Relaxed structures: Cmcm Gd3NbO7(100) on P-4m2 Ga2AsP(112) [zincblende (110)]

1 cell of Gd3NbO7(100) on 2 of Ga2AsP(112), with [001] along [11-1]; the film is strained by +5.0% and +4.4% in the plane and −2.8% along its normal. The learned potential PET-MAD placed the film on the substrate, for up to three pairs of terminations. DFT then relaxed up to 6 Å on each side of the interface, with the rest of the substrate held and the rest of the film rigid, and the same atoms of each slab alone.

The interface (24 As, 48 Ga, 30 Gd, 10 Nb, 70 O and 24 P atoms), relaxed in r2SCAN+rVV10:
206
Lattice="0 7.8446 0 -11.0655 0 0 0 0 56" pbc="T T F"
As -8.109 5.832 7.181
As -2.576 5.832 7.181
P -8.148 1.844 7.302
P -2.615 1.844 7.302
Ga -9.244 3.817 7.857
Ga -3.711 3.817 7.857
Ga -9.33 7.78 7.893
Ga -3.797 7.78 7.893
Ga -6.902 1.84 9.322
Ga -1.369 1.84 9.322
As -5.54 3.853 9.412
As -0.007 3.853 9.412
Ga -6.939 5.849 9.358
Ga -1.406 5.849 9.358
P -5.535 7.756 9.451
P -0.003 7.756 9.451
As -8.27 1.891 11.366
As -2.737 1.891 11.366
Ga -9.678 3.877 11.417
Ga -4.145 3.877 11.417
P -8.279 5.8 11.358
P -2.746 5.8 11.358
Ga -9.654 7.736 11.372
Ga -4.122 7.736 11.372
P -5.533 3.842 13.337
P 0 3.842 13.337
Ga -6.916 5.769 13.302
Ga -1.383 5.769 13.302
As -5.533 7.764 13.337
As 0 7.764 13.337
Ga -6.916 1.915 13.371
Ga -1.383 1.915 13.371
P -8.299 1.891 15.298
P -2.766 1.891 15.298
Ga -9.682 3.817 15.263
Ga -4.15 3.817 15.263
As -8.299 5.813 15.298
As -2.766 5.813 15.298
Ga -9.682 7.809 15.332
Ga -4.15 7.809 15.332
Ga -6.916 1.866 17.225
Ga -1.383 1.866 17.225
As -5.533 3.862 17.259
As 0 3.862 17.259
Ga -6.916 5.858 17.293
Ga -1.383 5.858 17.293
P -5.533 7.784 17.259
P 0 7.784 17.259
As -8.299 1.911 19.22
As -2.766 1.911 19.22
P -8.299 5.833 19.22
P -2.766 5.833 19.22
Ga -9.682 7.76 19.186
Ga -4.15 7.76 19.186
Ga -9.682 3.907 19.255
Ga -4.15 3.907 19.255
Ga -6.916 5.809 21.147
Ga -1.383 5.809 21.147
Ga -6.916 1.956 21.216
Ga -1.383 1.956 21.216
P -5.533 3.882 21.181
P 0 3.882 21.181
As -5.533 7.804 21.181
As 0 7.804 21.181
P -8.299 1.931 23.142
P -2.766 1.931 23.142
Ga -9.682 3.858 23.108
Ga -4.15 3.858 23.108
As -8.299 5.853 23.142
As -2.766 5.853 23.142
Ga -9.682 0.004 23.177
Ga -4.15 0.004 23.177
Ga -6.935 1.884 25.064
Ga -1.371 1.894 25.077
As -11.059 3.896 25.096
As -5.543 3.882 25.069
Ga -6.92 5.896 25.149
P -5.528 7.82 25.12
P -0.01 7.807 25.09
Ga -1.389 5.888 25.153
Ga -4.082 3.898 26.992
As -8.392 1.904 27.052
As -2.712 1.896 27.11
Ga -9.712 3.974 27.117
P -8.298 5.884 27.097
P -2.795 5.875 27.093
Ga -9.771 7.732 27.056
Ga -4.187 7.801 27.092
Ga -6.531 1.824 28.534
P -5.518 3.874 28.821
Ga -6.707 5.901 28.896
P -11.035 3.92 29.048
Ga -1.397 5.85 29.011
Ga -1.207 1.945 29.055
As -10.97 7.779 29.181
As -5.259 7.821 29.293
O -7.468 5.661 30.554
Gd -9.581 5.764 30.742
O -2.159 2.087 30.784
Gd -3.59 3.855 30.838
O -2.29 5.708 30.803
O -11.028 4.829 32.162
O -5.163 3.723 32.306
O -9.057 7.079 32.372
O -1.182 7.759 32.483
Nb -1.633 1.762 32.641
Nb -1.534 5.75 32.678
O -5.994 0.153 32.819
O -2.303 3.856 32.801
O -8.197 4 32.814
Gd -7.091 6.028 32.752
Gd -6.827 2.247 32.879
O -0.062 2.134 33.584
O -2.997 1.621 33.873
O -3.01 6.059 33.958
Gd -9.946 4.154 34.123
Gd -10.008 0.025 34.154
Gd -4.09 3.96 34.287
O -0.361 5.955 34.325
Gd -4.558 7.761 34.439
O -8.271 1.541 34.678
O -5.726 5.6 34.719
O -5.682 2.355 34.812
O -8.442 6.225 34.853
O -3.042 0.019 36.147
O -10.958 3.668 36.061
O -0.154 0.138 36.19
Nb -7.052 1.803 36.194
O -7.699 3.903 36.221
O -2.848 3.959 36.194
Nb -7.115 5.704 36.18
Gd -1.642 6.087 36.202
O -6.271 7.84 36.173
Gd -1.458 2.036 36.386
O -8.408 1.762 37.589
O -5.697 2.163 37.594
O -5.718 5.613 37.608
O -8.411 6.166 37.613
Gd -9.671 3.898 37.858
Gd -4.455 7.82 37.863
Gd -4.152 3.9 38.077
Gd -9.976 7.816 38.072
O -2.885 1.754 38.365
O -0.156 2.167 38.362
O -0.161 5.592 38.374
O -2.89 6.187 38.361
Gd -7.111 5.937 39.724
O -8.61 0.056 39.776
Nb -1.491 1.764 39.766
Gd -7.043 1.999 39.753
O -5.514 3.833 39.777
O -2.288 3.942 39.769
O -8.442 3.954 39.776
Nb -1.559 5.712 39.76
O -5.685 7.824 39.775
O -0.788 7.808 39.772
O -2.875 1.762 41.201
O -0.164 2.163 41.206
O -0.186 5.613 41.22
O -2.878 6.166 41.225
Gd -4.138 3.898 41.47
Gd -9.987 7.82 41.474
Gd -9.684 3.9 41.689
Gd -4.444 7.816 41.683
O -8.418 1.754 41.976
O -5.689 2.167 41.974
O -5.693 5.592 41.986
O -8.423 6.187 41.973
Gd -1.579 5.937 43.336
O -3.077 0.056 43.388
Nb -7.023 1.764 43.378
Gd -1.511 1.999 43.365
O -11.047 3.833 43.389
O -7.821 3.942 43.381
O -2.909 3.954 43.388
Nb -7.091 5.712 43.372
O -6.32 7.808 43.384
O -0.152 7.824 43.387
O -5.709 2.329 44.777
O -8.452 6.287 44.754
O -8.413 1.665 44.858
O -5.854 5.453 44.861
Gd -9.592 3.745 45.094
O -2.788 1.988 45.224
Gd -9.988 0.048 45.273
Gd -4.272 0.248 45.331
Gd -4.159 3.945 45.281
O -0.096 2.118 45.568
O -0.13 5.439 45.6
O -2.969 6.085 45.704
O -6.076 0.051 46.504
Gd -7.284 6.1 46.603
O -8.188 4.026 46.734
O -0.825 7.741 46.661
Nb -1.569 1.822 46.845
Nb -1.493 5.607 46.824
Gd -6.907 2.162 46.863
O -2.135 3.809 47.085
O -5.146 3.652 47.198
O -9.083 7.472 47.319
O -3.238 1.043 47.498
O -0.683 1.797 48.523
Gd -10.775 7.72 48.526
O -0.975 5.981 48.582
Gd -4.335 2.497 48.709
O -6.17 1.812 48.897

The strained slab of Cmcm Gd3NbO7(100) alone (30 Gd, 10 Nb and 70 O atoms), relaxed in r2SCAN+rVV10:
110
Lattice="0 7.8446 0 -11.0655 0 0 0 0 32" pbc="T T F"
O -7.987 5.691 6.791
Gd -9.824 6.453 6.96
O -2.144 2.073 7.104
Gd -3.413 3.852 7.165
O -2.464 5.803 7.264
O -10.923 5.044 8.239
O -5.106 3.603 8.419
O -8.976 7.552 8.522
O -0.983 7.741 8.689
Gd -7.222 6.047 8.849
O -5.937 0.085 8.944
Nb -1.611 1.729 8.861
Nb -1.535 5.798 8.914
Gd -6.859 2.163 9.12
O -2.238 3.85 9.052
O -8.07 3.966 9.227
O -0.013 2.167 9.765
O -2.98 1.574 10.085
O -2.974 6.07 10.235
Gd -9.945 4.127 10.316
Gd -10.028 0.051 10.429
Gd -4.122 3.947 10.489
O -0.311 5.922 10.579
Gd -4.586 7.732 10.644
O -8.273 1.515 10.927
O -5.73 5.585 10.914
O -5.673 2.315 11.002
O -8.435 6.254 10.998
O -10.943 3.63 12.262
O -3.063 0.028 12.358
O -0.183 0.157 12.409
Nb -7.058 1.812 12.417
O -7.691 3.915 12.434
O -2.882 3.95 12.38
Nb -7.118 5.719 12.364
Gd -1.667 6.097 12.394
O -6.281 7.837 12.385
Gd -1.482 2.045 12.599
O -8.415 1.769 13.794
O -5.705 2.17 13.799
O -5.726 5.62 13.813
O -8.419 6.172 13.818
Gd -9.679 3.905 14.063
Gd -4.463 7.826 14.068
Gd -4.16 3.906 14.282
Gd -9.984 7.823 14.277
O -2.893 1.76 14.57
O -0.164 2.173 14.567
O -0.169 5.599 14.579
O -2.898 6.193 14.566
Gd -7.119 5.944 15.929
O -8.618 0.062 15.981
Nb -1.499 1.77 15.971
Gd -7.051 2.005 15.958
O -5.522 3.84 15.982
O -2.296 3.948 15.974
O -8.45 3.96 15.981
Nb -1.567 5.719 15.965
O -5.693 7.831 15.98
O -0.796 7.815 15.977
O -2.883 1.769 17.406
O -0.172 2.17 17.411
O -0.194 5.62 17.425
O -2.886 6.172 17.43
Gd -4.146 3.905 17.675
Gd -9.995 7.826 17.679
Gd -9.692 3.906 17.894
Gd -4.452 7.823 17.888
O -8.426 1.76 18.181
O -5.697 2.173 18.179
O -5.702 5.599 18.191
O -8.431 6.193 18.178
Gd -1.587 5.944 19.541
O -3.085 0.062 19.593
Nb -7.031 1.77 19.583
Gd -1.519 2.005 19.57
O -11.055 3.84 19.594
O -7.829 3.948 19.586
O -2.917 3.96 19.593
Nb -7.099 5.719 19.577
O -6.328 7.815 19.589
O -0.16 7.831 19.592
O -5.717 2.336 20.982
O -8.46 6.294 20.959
O -8.421 1.671 21.063
O -5.862 5.46 21.066
Gd -9.6 3.752 21.299
O -2.796 1.995 21.429
Gd -9.996 0.055 21.479
Gd -4.28 0.254 21.536
Gd -4.167 3.952 21.486
O -0.103 2.124 21.773
O -0.138 5.446 21.805
O -2.977 6.092 21.91
O -6.084 0.057 22.709
Gd -7.292 6.106 22.808
O -8.196 4.032 22.939
O -0.833 7.748 22.866
Nb -1.501 5.614 23.029
Nb -1.577 1.829 23.05
Gd -6.915 2.169 23.068
O -2.143 3.816 23.29
O -5.154 3.659 23.403
O -9.091 7.479 23.524
O -3.246 1.05 23.703
O -0.691 1.803 24.728
Gd -10.783 7.726 24.731
O -0.983 5.988 24.787
Gd -4.343 2.503 24.913
O -6.178 1.818 25.102

The interface (24 As, 48 Ga, 30 Gd, 10 Nb, 70 O and 24 P atoms), relaxed in r2SCAN+rVV10:
206
Lattice="0 7.8446 0 -11.0655 0 0 0 0 56" pbc="T T F"
As -8.109 5.832 7.308
As -2.576 5.832 7.308
P -8.148 1.844 7.429
P -2.615 1.844 7.429
Ga -9.244 3.817 7.984
Ga -3.711 3.817 7.984
Ga -9.33 7.78 8.02
Ga -3.797 7.78 8.02
Ga -6.902 1.84 9.449
Ga -1.369 1.84 9.449
As -5.54 3.853 9.539
As -0.007 3.853 9.539
Ga -6.939 5.849 9.485
Ga -1.406 5.849 9.485
P -5.535 7.756 9.578
P -0.003 7.756 9.578
As -8.27 1.891 11.493
As -2.737 1.891 11.493
Ga -9.678 3.877 11.544
Ga -4.145 3.877 11.544
P -8.279 5.8 11.485
P -2.746 5.8 11.485
Ga -9.654 7.736 11.499
Ga -4.122 7.736 11.499
Ga -6.916 5.769 13.43
Ga -1.383 5.769 13.43
Ga -6.916 1.915 13.498
Ga -1.383 1.915 13.498
P -5.533 3.842 13.464
P 0 3.842 13.464
As -5.533 7.764 13.464
As 0 7.764 13.464
P -8.299 1.891 15.425
P -2.766 1.891 15.425
Ga -9.682 3.817 15.391
Ga -4.15 3.817 15.391
As -8.299 5.813 15.425
As -2.766 5.813 15.425
Ga -9.682 7.809 15.459
Ga -4.15 7.809 15.459
Ga -6.916 1.866 17.352
Ga -1.383 1.866 17.352
As -5.533 3.862 17.386
As 0 3.862 17.386
Ga -6.916 5.858 17.421
Ga -1.383 5.858 17.421
P -5.533 7.784 17.386
P 0 7.784 17.386
As -8.299 1.911 19.347
As -2.766 1.911 19.347
P -8.299 5.833 19.347
P -2.766 5.833 19.347
Ga -9.682 7.76 19.313
Ga -4.15 7.76 19.313
Ga -9.682 3.907 19.382
Ga -4.15 3.907 19.382
Ga -6.916 1.956 21.343
Ga -1.383 1.956 21.343
P -5.533 3.882 21.308
P 0 3.882 21.308
Ga -6.916 5.809 21.274
Ga -1.383 5.809 21.274
As -5.533 7.804 21.308
As 0 7.804 21.308
Ga -9.682 3.858 23.235
Ga -4.15 3.858 23.235
Ga -9.682 0.004 23.304
Ga -4.15 0.004 23.304
P -8.299 1.931 23.27
P -2.766 1.931 23.27
As -8.299 5.853 23.27
As -2.766 5.853 23.27
Ga -1.337 1.908 25.154
As -5.589 3.888 25.162
Ga -1.309 5.885 25.201
P -11.026 7.826 25.24
P -5.581 7.819 25.199
Ga -6.981 1.89 25.267
As -10.989 3.888 25.287
Ga -6.965 5.894 25.33
Ga -4.095 3.947 27.036
As -2.802 1.899 27.095
P -2.788 5.903 27.054
Ga -4.27 7.778 27.147
Ga -9.687 7.781 27.211
As -8.256 1.909 27.4
Ga -9.642 3.927 27.377
P -8.282 5.878 27.37
Ga -1.134 5.793 28.648
Ga -1.051 1.995 28.692
P -5.427 3.943 28.893
Ga -6.614 5.885 29.203
Ga -6.524 1.956 29.278
As -11.029 7.785 29.343
As -5.143 7.802 29.347
P -11.045 3.925 29.395
Gd -8.378 0.006 30.993
O -7.331 1.977 31.014
O -7.252 5.92 31.058
Gd -3.979 4.041 31.256
O -4.625 1.95 31.602
O -4.495 6.131 31.864
O -9.778 7.679 32.536
O -2.335 3.855 32.601
Nb -6.089 2.004 32.737
O -5.763 4.013 32.718
O -6.738 0.073 32.798
Nb -6.109 5.987 32.779
O -1.666 0.26 33.109
Gd -0.744 2.329 33.15
O -10.537 4.186 33.086
Gd -0.413 6.229 33.13
O -7.622 2.252 34.043
O -7.523 5.81 34.216
O -4.868 1.898 34.279
O -4.874 6.097 34.415
Gd -3.376 0.035 34.488
Gd -8.627 0.158 34.461
Gd -8.95 3.991 34.581
Gd -3.515 4.092 34.561
O -10.346 1.78 34.941
O -1.902 5.727 34.968
O -1.907 2.544 35.084
O -10.316 6.465 35.054
O -7.431 0.101 36.393
O -1.269 0.112 36.44
O -4.491 0.233 36.375
Nb -0.588 1.891 36.447
O -7.59 4.036 36.382
O -4.721 4.001 36.433
O -10.832 4.083 36.398
Gd -6.197 5.886 36.379
Nb -0.511 5.852 36.441
Gd -5.985 2.001 36.48
O -10.265 1.883 37.829
O -1.91 2.284 37.834
O -1.888 5.733 37.848
O -10.261 6.286 37.853
Gd -3.152 0.096 38.102
Gd -9.001 4.019 38.098
Gd -8.696 0.092 38.311
Gd -3.455 4.02 38.317
O -4.721 1.874 38.604
O -7.451 2.287 38.602
O -7.446 5.713 38.614
O -4.717 6.307 38.601
O -6.819 0.084 40.011
O -1.922 0.1 40.015
O -10.063 0.176 40.016
Nb -6.116 1.884 40.006
Gd -0.563 2.119 39.993
O -2.093 3.953 40.017
O -10.23 4.074 40.016
O -5.319 4.062 40.009
Nb -6.048 5.832 40
Gd -0.495 6.057 39.964
O -4.732 1.883 41.441
O -7.443 2.284 41.445
O -7.421 5.733 41.459
O -4.729 6.286 41.465
Gd -8.685 0.096 41.714
Gd -3.469 4.019 41.709
Gd -3.163 0.092 41.923
Gd -8.988 4.02 41.928
O -10.254 1.874 42.216
O -1.918 2.287 42.213
O -1.913 5.713 42.225
O -10.249 6.307 42.212
O -7.454 0.1 43.626
O -1.286 0.084 43.623
O -4.53 0.176 43.627
Nb -0.583 1.884 43.617
Gd -6.096 2.119 43.605
O -7.625 3.953 43.629
O -10.851 4.062 43.62
O -4.698 4.074 43.627
Nb -0.515 5.832 43.611
Gd -6.028 6.057 43.575
O -1.889 2.564 44.961
O -10.261 6.478 44.978
O -10.342 1.75 45.115
O -1.818 5.681 45.119
Gd -8.858 4.014 45.44
Gd -8.601 0.142 45.506
Gd -3.315 0.111 45.458
Gd -3.549 4.088 45.499
O -7.475 2.228 45.711
O -7.446 5.788 45.741
O -4.7 6.171 45.66
O -4.714 1.889 45.762
Gd -0.748 2.357 46.824
Gd -0.346 6.276 46.824
O -1.615 0.286 46.91
O -10.544 4.2 46.916
O -6.633 0.081 47.12
O -5.538 4.007 47.121
Nb -6.051 5.969 47.238
Nb -6.115 2.048 47.26
O -2.438 3.765 47.516
O -9.719 7.684 47.527
O -4.574 6.028 48.44
O -7.56 2.084 48.503
O -4.835 1.988 48.65
O -7.307 5.897 48.646
Gd -8.115 0.031 48.79
Gd -4.042 3.969 48.779

The strained slab of Cmcm Gd3NbO7(100) alone (30 Gd, 10 Nb and 70 O atoms), relaxed in r2SCAN+rVV10:
110
Lattice="0 7.8446 0 -11.0655 0 0 0 0 30.72" pbc="T T F"
Gd -8.104 0.067 6.508
Gd -4.014 3.988 6.509
O -7.253 5.909 6.65
O -4.867 1.987 6.65
O -7.594 2.151 6.914
O -4.525 6.074 6.918
O -2.407 3.759 7.802
O -9.711 7.679 7.8
Nb -6.094 2.082 8.081
Nb -6.028 6.003 8.079
O -6.61 0.101 8.198
O -5.51 4.024 8.197
O -1.608 0.263 8.401
O -10.51 4.186 8.399
Gd -0.713 2.328 8.526
Gd -0.335 6.252 8.525
O -4.685 1.894 9.56
O -7.429 5.809 9.566
O -7.416 2.226 9.685
O -4.705 6.149 9.689
Gd -8.571 0.154 9.835
Gd -3.55 4.072 9.836
Gd -3.288 0.082 9.896
Gd -8.838 3.999 9.902
O -10.309 1.762 10.27
O -1.81 5.688 10.277
O -1.861 2.565 10.407
O -10.252 6.48 10.407
O -7.424 0.08 11.74
O -1.292 0.125 11.733
O -4.533 0.198 11.726
Gd -6.009 2.035 11.73
O -4.696 4.016 11.739
O -10.814 4.075 11.734
O -7.58 4.1 11.73
Gd -6.11 5.952 11.707
Nb -0.567 1.902 11.786
Nb -0.496 5.835 11.781
O -10.25 1.888 13.158
O -1.895 2.289 13.162
O -1.873 5.739 13.176
O -10.246 6.292 13.182
Gd -3.137 0.101 13.431
Gd -8.986 4.024 13.427
Gd -8.681 0.098 13.64
Gd -3.44 4.026 13.646
O -4.706 1.88 13.933
O -7.436 2.293 13.931
O -7.431 5.718 13.942
O -4.702 6.313 13.93
O -6.804 0.09 15.34
O -1.907 0.106 15.344
O -10.048 0.181 15.344
Nb -6.101 1.89 15.335
Gd -0.548 2.125 15.322
O -2.078 3.959 15.346
O -10.216 4.08 15.345
O -5.304 4.068 15.338
Nb -6.033 5.838 15.329
Gd -0.481 6.063 15.293
O -4.717 1.888 16.769
O -7.428 2.289 16.774
O -7.406 5.739 16.788
O -4.714 6.292 16.793
Gd -8.67 0.101 17.043
Gd -3.454 4.024 17.038
Gd -3.148 0.098 17.252
Gd -8.973 4.026 17.257
O -10.239 1.88 17.545
O -1.903 2.293 17.542
O -10.235 6.313 17.541
O -1.898 5.718 17.554
Nb -0.569 1.89 18.946
Gd -6.081 2.125 18.933
O -10.836 4.068 18.949
Nb -0.5 5.838 18.94
Gd -6.013 6.063 18.904
O -7.439 0.106 18.955
O -1.271 0.09 18.952
O -4.515 0.181 18.956
O -7.61 3.959 18.957
O -4.683 4.08 18.956
O -1.874 2.57 20.29
O -10.246 6.484 20.307
O -10.327 1.755 20.444
O -1.804 5.686 20.448
Gd -8.586 0.147 20.835
Gd -3.3 0.116 20.786
Gd -8.843 4.019 20.769
Gd -3.534 4.093 20.828
O -7.46 2.234 21.04
O -4.685 6.176 20.989
O -4.699 1.894 21.091
O -7.431 5.793 21.07
O -1.6 0.292 22.239
Gd -0.733 2.363 22.153
O -10.529 4.205 22.245
Gd -0.331 6.282 22.153
O -6.618 0.086 22.449
O -5.523 4.013 22.45
Nb -6.101 2.054 22.589
Nb -6.036 5.974 22.567
O -2.423 3.771 22.845
O -9.704 7.689 22.856
O -7.546 2.09 23.832
O -4.559 6.033 23.769
O -4.82 1.993 23.979
O -7.292 5.902 23.975
Gd -8.1 0.037 24.119
Gd -4.027 3.974 24.108

The interface (24 As, 48 Ga, 30 Gd, 10 Nb, 70 O and 24 P atoms), relaxed in r2SCAN+rVV10:
206
Lattice="0 7.8446 0 -11.0655 0 0 0 0 56" pbc="T T F"
As -8.109 5.832 7.357
As -2.576 5.832 7.357
P -8.148 1.844 7.478
P -2.615 1.844 7.478
Ga -9.244 3.817 8.033
Ga -3.711 3.817 8.033
Ga -9.33 7.78 8.069
Ga -3.797 7.78 8.069
Ga -6.902 1.84 9.498
Ga -1.369 1.84 9.498
Ga -6.939 5.849 9.534
Ga -1.406 5.849 9.534
As -5.54 3.853 9.588
As -0.007 3.853 9.588
P -5.535 7.756 9.627
P -0.003 7.756 9.627
As -8.27 1.891 11.542
As -2.737 1.891 11.542
P -8.279 5.8 11.534
P -2.746 5.8 11.534
Ga -9.654 7.736 11.548
Ga -4.122 7.736 11.548
Ga -9.678 3.877 11.593
Ga -4.145 3.877 11.593
Ga -6.916 1.915 13.547
Ga -1.383 1.915 13.547
P -5.533 3.842 13.513
P 0 3.842 13.513
Ga -6.916 5.769 13.479
Ga -1.383 5.769 13.479
As -5.533 7.764 13.513
As 0 7.764 13.513
Ga -9.682 3.817 15.44
Ga -4.15 3.817 15.44
P -8.299 1.891 15.474
P -2.766 1.891 15.474
As -8.299 5.813 15.474
As -2.766 5.813 15.474
Ga -9.682 7.809 15.508
Ga -4.15 7.809 15.508
Ga -6.916 1.866 17.401
Ga -1.383 1.866 17.401
As -5.533 3.862 17.435
As 0 3.862 17.435
P -5.533 7.784 17.435
P 0 7.784 17.435
Ga -6.916 5.858 17.47
Ga -1.383 5.858 17.47
As -8.299 1.911 19.396
As -2.766 1.911 19.396
Ga -9.682 3.907 19.431
Ga -4.15 3.907 19.431
P -8.299 5.833 19.396
P -2.766 5.833 19.396
Ga -9.682 7.76 19.362
Ga -4.15 7.76 19.362
Ga -6.916 5.809 21.323
Ga -1.383 5.809 21.323
Ga -6.916 1.956 21.392
Ga -1.383 1.956 21.392
P -5.533 3.882 21.357
P 0 3.882 21.357
As -5.533 7.804 21.357
As 0 7.804 21.357
P -8.299 1.931 23.319
P -2.766 1.931 23.319
Ga -9.682 3.858 23.284
Ga -4.15 3.858 23.284
As -8.299 5.853 23.319
As -2.766 5.853 23.319
Ga -9.682 0.004 23.353
Ga -4.15 0.004 23.353
Ga -1.355 1.9 25.213
As -5.577 3.891 25.221
Ga -6.972 1.894 25.309
As -11.012 3.886 25.299
Ga -1.331 5.886 25.26
P -11.041 7.822 25.299
P -5.566 7.825 25.268
Ga -6.954 5.9 25.364
P -2.815 5.881 27.119
As -2.813 1.922 27.169
Ga -4.186 3.943 27.182
Ga -4.247 7.782 27.225
Ga -9.606 3.943 27.304
Ga -9.708 7.776 27.287
As -8.262 1.888 27.428
P -8.265 5.909 27.384
Ga -1.012 1.883 28.717
Ga -1.106 5.944 28.657
P -5.572 3.914 29.005
Ga -6.55 1.796 29.296
P -0.031 3.947 29.253
Ga -6.689 5.997 29.284
As -10.909 7.785 29.515
As -5.08 7.773 29.455
O -7.334 1.997 31.026
Gd -8.615 3.847 30.998
Gd -3.611 4.112 31.032
O -7.559 5.852 30.97
O -4.865 5.606 31.741
O -4.72 2.828 32.266
O -10.117 3.597 32.433
O -6.06 0.087 32.727
O -2.364 0.174 32.678
O -2.132 4.152 32.676
Nb -6.444 6.016 32.728
O -7.162 3.97 32.822
O -10.712 0.162 32.92
Nb -6.434 2.053 32.856
Gd -0.85 2.009 33.032
Gd -1.066 6.298 33.05
O -7.943 6.136 34.021
O -7.892 1.843 34.093
Gd -3.943 0.035 34.238
O -5.237 5.775 34.264
Gd -3.772 3.769 34.419
Gd -9.03 4.001 34.377
O -5.261 1.996 34.48
Gd -9.301 0.022 34.559
O -10.698 5.668 34.846
O -2.298 1.847 34.886
O -10.681 2.384 34.934
O -2.291 6.315 34.948
O -7.92 0.088 36.318
O -0.167 0.057 36.3
O -7.805 3.953 36.309
O -4.872 4.014 36.28
Nb -0.963 5.772 36.344
O -5.032 7.809 36.342
Gd -6.484 1.907 36.427
Nb -0.884 1.861 36.358
O -1.595 3.988 36.375
Gd -6.344 5.879 36.369
O -2.256 1.811 37.739
O -10.61 2.213 37.744
O -10.632 5.662 37.757
O -2.259 6.215 37.763
Gd -9.368 0.024 38.012
Gd -3.519 3.948 38.008
Gd -3.825 0.021 38.221
Gd -9.065 3.949 38.227
O -7.799 1.803 38.514
O -5.07 2.216 38.512
O -5.074 5.641 38.523
O -7.803 6.236 38.511
O -10.599 0.029 39.925
O -5.701 0.013 39.922
O -2.458 0.105 39.925
Nb -6.404 1.813 39.916
Gd -0.891 2.048 39.903
O -10.428 3.882 39.927
O -7.202 3.991 39.919
O -2.29 4.003 39.926
Nb -6.472 5.761 39.91
Gd -0.959 5.986 39.874
O -7.788 1.811 41.35
O -5.078 2.213 41.355
O -5.099 5.662 41.369
O -7.792 6.215 41.374
Gd -3.835 0.024 41.624
Gd -9.052 3.948 41.619
Gd -9.357 0.021 41.833
Gd -3.532 3.949 41.838
O -2.266 1.803 42.126
O -10.602 2.216 42.123
O -10.607 5.641 42.135
O -2.271 6.236 42.123
O -5.066 0.029 43.536
O -0.169 0.013 43.533
O -7.99 0.105 43.537
Nb -0.871 1.813 43.527
Gd -6.424 2.048 43.514
O -4.895 3.882 43.538
O -7.823 4.003 43.537
O -1.669 3.991 43.53
Nb -0.939 5.761 43.522
Gd -6.492 5.986 43.485
O -10.611 2.41 44.9
O -2.23 6.293 44.944
O -2.178 1.686 45.029
O -10.645 5.739 44.995
Gd -3.67 3.93 45.31
Gd -9.182 7.83 45.264
Gd -3.868 0.023 45.43
O -7.756 6.071 45.475
O -5.052 2.164 45.627
Gd -8.915 4.005 45.592
O -7.814 1.823 45.684
O -5.035 5.739 45.655
Gd -0.727 2.398 46.75
Gd -0.985 5.869 46.781
O -2.156 4.052 46.886
O -5.722 0.034 46.956
O -6.862 3.978 47.011
Nb -6.403 5.884 47.09
O -10.617 0.281 47.233
Nb -6.359 2.076 47.156
O -10.513 4.077 47.18
O -2.702 7.533 47.465
O -8.015 6.515 48.026
O -7.747 1.597 48.436
O -5.015 2.035 48.475
O -5.334 5.888 48.625
Gd -9.139 0.168 48.732
Gd -4.36 7.814 48.657

The strained slab of Cmcm Gd3NbO7(100) alone (30 Gd, 10 Nb and 70 O atoms), relaxed in r2SCAN+rVV10:
110
Lattice="0 7.8446 0 -11.0655 0 0 0 0 30.72" pbc="T T F"
O -6.091 5.516 6.508
O -7.232 2.279 6.564
Gd -8.253 4.23 6.578
Gd -3.899 5.194 7.08
O -8.452 6.365 7.558
O -4.703 3.139 7.75
O -2.807 7.009 7.65
O -10.034 3.794 7.757
O -5.942 0.206 8.149
O -2.098 4.199 8.135
Nb -6.323 2.228 8.194
Nb -6.665 6.268 8.187
O -10.918 0.326 8.383
O -7.158 4.107 8.437
Gd -0.606 2.383 8.45
Gd -0.913 6.213 8.462
O -4.846 5.69 9.021
O -7.804 1.892 9.525
Gd -3.905 7.814 9.614
Gd -9.147 0.023 9.767
O -5.114 1.955 9.943
Gd -3.656 3.631 9.886
Gd -8.927 4.067 9.864
O -7.553 6.157 9.947
O -2.176 1.746 10.133
O -10.597 5.688 10.283
O -2.134 6.475 10.343
O -10.632 2.548 10.386
O -4.851 4.192 11.62
O -0.19 0.083 11.727
O -8.057 0.219 11.683
Gd -6.552 1.893 11.712
Nb -0.869 1.85 11.739
O -1.687 4.012 11.679
Nb -0.964 5.791 11.736
O -5.009 7.671 11.664
O -7.779 3.899 11.774
Gd -6.384 5.863 11.887
O -2.267 1.823 13.125
O -10.622 2.224 13.129
O -10.644 5.674 13.143
O -2.271 6.227 13.149
Gd -9.38 0.036 13.398
Gd -3.53 3.959 13.393
Gd -3.836 0.033 13.607
Gd -9.077 3.961 13.612
O -7.811 1.814 13.9
O -5.081 2.228 13.897
O -5.086 5.653 13.909
O -7.815 6.247 13.896
O -10.61 0.041 15.31
O -5.713 0.024 15.307
O -2.469 0.116 15.311
Nb -6.416 1.824 15.302
Gd -0.903 2.059 15.289
O -10.439 3.894 15.312
O -7.213 4.003 15.304
O -2.301 4.014 15.312
Nb -6.484 5.773 15.296
Gd -0.971 5.998 15.259
O -7.8 1.823 16.736
O -5.089 2.224 16.741
O -5.111 5.674 16.755
O -7.803 6.227 16.76
Gd -3.847 0.036 17.01
Gd -9.063 3.959 17.005
Gd -9.369 0.033 17.219
Gd -3.544 3.961 17.224
O -2.278 1.814 17.512
O -10.614 2.228 17.509
O -10.619 5.653 17.521
O -2.282 6.247 17.508
O -5.077 0.041 18.922
O -0.18 0.024 18.919
O -8.002 0.116 18.923
Nb -0.883 1.824 18.913
Gd -6.436 2.059 18.9
O -4.906 3.894 18.924
O -7.834 4.014 18.923
O -1.68 4.003 18.916
Nb -0.951 5.773 18.907
Gd -6.504 5.998 18.871
O -10.623 2.421 20.286
O -2.241 6.305 20.33
O -2.189 1.697 20.415
O -10.657 5.751 20.381
Gd -3.681 3.941 20.696
Gd -9.194 7.842 20.65
Gd -3.88 0.034 20.816
O -7.767 6.082 20.861
O -5.064 2.175 21.013
Gd -8.927 4.017 20.978
O -5.047 5.751 21.041
O -7.825 1.835 21.069
Gd -0.738 2.41 22.136
Gd -0.996 5.881 22.167
O -5.734 0.046 22.341
O -2.167 4.064 22.272
O -6.873 3.989 22.397
Nb -6.37 2.088 22.541
Nb -6.415 5.896 22.476
O -10.629 0.293 22.619
O -10.525 4.089 22.565
O -2.714 7.544 22.85
O -8.026 6.527 23.412
O -7.759 1.608 23.822
O -5.026 2.046 23.86
O -5.346 5.9 24.011
Gd -4.372 7.826 24.043
Gd -9.151 0.18 24.117
